Relaxed structures: Fm-3m PbF2(110) on F-43m InAs(110)

1 cell of PbF2(110) on 1 of InAs(110), with [1-10] along [1-10]; the film is strained by +3.3% and +3.3% in the plane and −3.5% along its normal. The learned potential PET-MAD placed the film on the substrate, for up to three pairs of terminations. DFT then relaxed up to 6 Å on each side of the interface, with the rest of the substrate held and the rest of the film rigid, and the same atoms of each slab alone.

The interface (11 As, 18 F, 11 In and 9 Pb atoms), relaxed in r2SCAN+rVV10:
49
Lattice="4.3047 0 0 0 6.0877 0 0 0 53.76" pbc="T T F"
As 2.158 1.722 6.899
In 0.003 0.433 7.631
In 2.162 3.034 9.21
As 0.009 4.554 9.333
As 2.156 1.553 11.426
In 0.003 0.021 11.485
In 2.152 3.044 13.602
As 0 4.566 13.602
In 0 0 15.754
As 2.152 1.522 15.754
In 2.152 3.044 17.907
As 0 4.566 17.907
In 0 0 20.059
As 2.152 1.522 20.059
In 2.152 3.044 22.211
As 0 4.566 22.211
As 2.152 1.524 24.366
In 0 6.085 24.361
In 2.152 3.017 26.545
As 0 4.545 26.508
In 0 0.234 28.431
As 2.153 1.633 28.774
F 0.001 5.291 30.303
Pb 2.154 3.707 30.918
F 0.001 2.719 31.372
Pb 0.001 0.754 32.767
F 2.154 2.113 32.783
F 2.153 5.309 32.947
F 0.001 2.082 34.724
Pb 2.154 3.753 34.834
F 0.003 5.097 34.889
Pb 0.003 0.645 36.831
F 2.156 2.132 36.83
F 2.153 5.246 36.831
F 0 2.202 38.841
Pb 2.155 3.688 38.841
F 0.003 5.175 38.84
Pb 0.003 0.645 40.852
F 2.156 2.132 40.851
F 2.153 5.246 40.852
Pb 2.151 3.69 42.832
F 0 5.157 42.85
F 0.005 2.215 42.854
Pb 4.285 0.644 45.013
F 2.139 2.219 44.973
F 2.139 5.163 44.969
F 0.042 5.073 46.744
F 0.049 2.284 46.761
Pb 1.987 3.687 46.807

The strained slab of Fm-3m PbF2(110) alone (18 F and 9 Pb atoms), relaxed in r2SCAN+rVV10:
27
Lattice="4.3047 0 0 0 6.0877 0 0 0 30.24" pbc="T T F"
F 0.047 2.302 7.236
Pb 1.996 3.7 7.19
F 0.044 5.088 7.244
Pb 4.287 0.657 8.972
F 2.135 2.224 9.002
F 2.134 5.181 9.002
F 4.304 2.235 11.121
Pb 2.156 3.703 11.145
F 4.303 5.171 11.124
Pb 0.002 0.662 13.11
F 2.155 2.149 13.109
F 2.152 5.263 13.11
F 0 2.22 15.12
Pb 2.154 3.706 15.12
F 0.003 5.192 15.119
Pb 0.002 0.662 17.131
F 2.155 2.149 17.13
F 2.152 5.263 17.131
F 0.005 2.232 19.133
Pb 2.151 3.707 19.111
F 4.304 5.174 19.129
F 2.138 5.18 21.248
Pb 4.284 0.661 21.292
F 2.138 2.236 21.252
F 0.048 2.302 23.04
F 0.041 5.09 23.023
Pb 1.986 3.704 23.086
